Relaxed point defects in CsZr2N3 (I4/mmm)

Each is one defect in a periodic cell, named by the atoms that it adds and removes. Nearby atoms may have rearranged, and its site needn't be the most stable one. Unless it was free, the lattice is the bulk crystal's, which may come from another functional.

Zr in place of one N atom (Cs9N26Zr19, charge +6, atomic moments summing to 0.4 μB), loosely relaxed in r2SCAN:
54
Lattice="-6.3758 -6.3758 -5.4901 -6.3758 6.3758 -5.4901 6.3758 -6.3758 -5.4901" pbc="T T T"
N -4.345 -6.302 -13.687
Zr -4.274 -8.466 -12.963
Zr -4.07 -4.252 -12.891
N -0.011 -12.651 -10.968
N -0.011 -8.6 -10.968
Cs -6.388 -6.274 -10.956
Cs -6.389 -2.23 -10.957
N -8.446 -0.074 -10.959
N -4.334 -0.069 -10.958
Cs -2.122 -6.405 -10.942
N -4.126 -4.251 -10.883
N -0.017 -4.25 -10.937
Cs -2.123 -2.095 -10.941
Zr -0.011 -4.249 -8.951
Zr -4.267 -8.474 -8.946
Zr -0.01 -8.313 -8.904
Zr -4.165 -4.249 -8.892
Zr -0.01 -0.184 -8.904
Zr -8.507 -0.027 -8.947
Zr -4.268 -0.024 -8.947
N -2.05 -8.579 -8.194
N 2.03 -8.579 -8.197
N -4.285 -6.403 -8.221
N -0.017 -6.373 -8.224
N -2.142 -4.252 -8.159
N 2.12 -4.252 -8.158
N -8.501 -2.094 -8.221
N -4.285 -2.094 -8.222
N -0.016 -2.124 -8.223
N -6.386 0.043 -8.244
N -2.05 0.073 -8.194
N -8.503 2.127 -8.193
N -4.277 2.127 -8.191
N -6.393 -4.252 -7.773
Zr -6.392 -1.933 -7.582
Zr -2.133 -6.419 -7.474
Zr 2.101 -6.414 -7.473
Zr -2.135 -2.086 -7.474
Zr -6.392 2.124 -7.449
Zr -2.336 2.123 -7.4
Zr -6.377 -4.249 -5.764
Cs -0.011 -4.25 -5.468
N -2.072 -2.052 -5.467
N 2.045 -2.057 -5.467
Cs -4.282 -0.025 -5.45
Cs -4.281 4.276 -5.45
Cs -3.694 -4.252 -5.4
Cs 3.679 -4.253 -5.398
N -2.276 2.125 -5.393
Zr -2.13 -2.094 -3.457
Zr -2.23 2.127 -3.401
N -0.01 -2.172 -2.752
N -2.125 -0.027 -2.729
Zr -0.015 -0.196 -2.092

Zr in place of one Cs atom (Cs8N27Zr19, charge +3), loosely relaxed in r2SCAN:
54
Lattice="-6.3758 -6.3758 -5.4901 -6.3758 6.3758 -5.4901 6.3758 -6.3758 -5.4901" pbc="T T T"
Zr -6.327 -6.374 -14.501
N -4.279 -6.377 -13.781
N -6.409 -4.257 -13.75
Zr -8.516 -4.197 -13.055
Zr -4.317 -4.284 -13.012
N -0.033 -8.509 -10.986
Cs -2.176 -6.375 -10.997
N -4.556 -4.489 -11.01
N -0.032 -4.241 -10.986
Cs -2.208 -2.175 -10.975
Cs -6.42 -2.131 -10.983
N -4.302 0 -10.947
Zr -0.013 -8.48 -8.969
Zr -4.345 -4.321 -8.998
Zr -0.012 -4.269 -8.969
Zr -8.515 0.001 -8.98
Zr -4.33 0.001 -8.936
N -8.513 -2.144 -8.251
N -0.033 -2.115 -8.258
N -6.37 -0.001 -8.257
N -8.513 2.148 -8.25
N -2.146 -8.49 -8.249
N 2.138 -8.489 -8.244
N -4.288 -6.374 -8.217
N -0.009 -6.373 -8.234
N -6.401 -4.262 -8.193
N -2.146 -4.263 -8.248
N 2.137 -4.264 -8.243
N -4.229 -2.12 -8.25
N -4.229 2.124 -8.249
N -1.923 0 -7.882
Zr -2.14 -2.181 -7.565
Zr -2.144 -6.377 -7.518
Zr 2.077 -6.377 -7.492
Zr -6.412 -2.13 -7.512
Zr 2.059 -2.093 -7.522
Zr -6.412 2.128 -7.512
Zr -0.659 0 -5.866
N -2.16 -6.375 -5.496
N 6.348 -6.376 -5.499
Cs -4.211 -4.183 -5.501
Cs -0.044 -4.244 -5.492
Cs 4.168 -4.199 -5.486
N 1.818 -1.884 -5.521
N -1.784 -1.67 -5.501
Cs -4.364 0.001 -5.494
N -1.784 1.67 -5.499
Cs -4.21 4.185 -5.5
Zr 2.03 -2.051 -3.507
Zr -2.103 -2.072 -3.418
Zr -2.103 2.075 -3.418
N -0.025 -2.116 -2.701
N -2.113 0.002 -2.73
Zr -0.001 0 -2.01

One Cs vacancy (Cs19N60Zr40, charge -1), relaxed in r2SCAN:
119
Lattice="4.2506 12.7517 0 12.7517 -4.2506 0 8.5011 4.2506 -10.9802" pbc="T T T"
N 17.01 4.242 -10.972
N 12.744 8.492 -10.972
N 17.002 8.499 -10.973
N 21.261 8.508 -10.972
N 16.994 12.758 -10.972
Zr 8.501 4.249 -8.953
Zr 17.02 4.235 -8.952
Zr 21.252 4.249 -8.966
Zr 12.751 4.25 -8.966
Zr 12.738 8.481 -8.952
Zr 17.003 8.5 -8.958
Zr 21.267 8.518 -8.952
Zr 21.254 12.75 -8.966
Zr 12.753 12.751 -8.966
Zr 16.984 12.765 -8.952
N 19.129 -0.001 -8.269
N 10.626 4.249 -8.269
N 8.501 6.374 -8.268
N 12.752 14.877 -8.27
N 12.744 2.134 -8.226
N 17.011 2.115 -8.226
N 14.884 4.245 -8.238
N 19.14 4.244 -8.222
N 12.747 6.362 -8.221
N 17.01 6.371 -8.231
N 21.258 6.382 -8.237
N 10.617 8.492 -8.226
N 14.873 8.493 -8.232
N 19.132 8.507 -8.232
N 12.748 10.618 -8.238
N 16.995 10.63 -8.232
N 21.259 10.638 -8.222
N 10.636 12.759 -8.226
N 14.865 12.755 -8.222
N 19.12 12.755 -8.238
Zr 14.877 2.124 -7.508
Zr 19.17 2.082 -7.489
Zr 10.584 2.167 -7.489
Zr 10.583 6.332 -7.489
Zr 14.879 6.365 -7.508
Zr 19.138 6.377 -7.508
Zr 10.627 10.625 -7.508
Zr 14.867 10.623 -7.508
Zr 19.126 10.636 -7.508
Zr 10.669 14.919 -7.489
Cs 12.727 0.017 -5.49
Cs 17.029 0.001 -5.49
N 14.877 2.124 -5.49
N 6.403 2.152 -5.49
N 10.599 2.152 -5.49
Cs 12.724 4.246 -5.49
Cs 17.026 4.231 -5.49
N 6.404 6.347 -5.49
N 10.598 6.346 -5.49
N 14.882 6.36 -5.49
N 19.142 6.381 -5.49
Cs 8.503 8.473 -5.49
Cs 12.733 8.477 -5.49
Cs 17.003 8.5 -5.49
N 10.627 10.626 -5.49
N 14.863 10.619 -5.49
N 19.121 10.64 -5.49
Cs 8.519 12.775 -5.49
Cs 12.751 12.777 -5.49
Zr 14.875 -2.116 -3.472
Zr 14.876 2.124 -3.472
Zr 6.418 2.166 -3.491
Zr 10.583 2.166 -3.492
Zr 6.418 6.332 -3.491
Zr 10.583 6.331 -3.491
Zr 14.879 6.364 -3.472
Zr 6.386 10.627 -3.472
Zr 10.627 10.625 -3.472
Zr 14.866 10.623 -3.472
N 6.385 0.007 -2.754
N 10.614 0.004 -2.758
N 4.255 2.136 -2.759
N 12.742 2.133 -2.755
N 4.258 6.365 -2.754
N 12.746 6.361 -2.759
N 6.388 8.495 -2.758
N 10.616 8.492 -2.754
N 12.744 -2.123 -2.749
N 14.87 0.003 -2.742
N 8.501 2.124 -2.711
N 6.376 4.249 -2.711
N 10.625 4.249 -2.712
N 14.884 4.245 -2.742
N 8.5 6.374 -2.711
N 17.009 6.37 -2.749
N 14.872 8.493 -2.748
N 8.505 10.632 -2.743
N 12.747 10.617 -2.743
N 6.38 12.758 -2.748
Zr 4.265 0.017 -2.028
Zr 8.502 -0.001 -2.014
Zr 12.733 0.013 -2.029
Zr 4.251 4.248 -2.014
Zr 8.5 4.249 -2.027
Zr 12.75 4.25 -2.014
Zr 4.268 8.486 -2.028
Zr 8.5 8.499 -2.014
Zr 12.737 8.481 -2.029
Zr 17.002 8.5 -2.022
Cs 6.376 -2.126 0
Cs 10.627 -2.134 0.001
N 4.259 0.007 -0.008
N 12.744 0.007 -0.008
Cs 2.117 2.123 0
Cs 6.384 2.125 0
Cs 10.625 2.132 -0.001
Cs 2.125 6.375 0
Cs 6.377 6.367 0
Cs 10.618 6.373 -0.001
Cs 14.885 6.376 0.001
N 4.259 8.492 -0.008
N 12.744 8.492 -0.009
N 17.001 8.5 -0.007
Cs 6.375 10.634 0.001
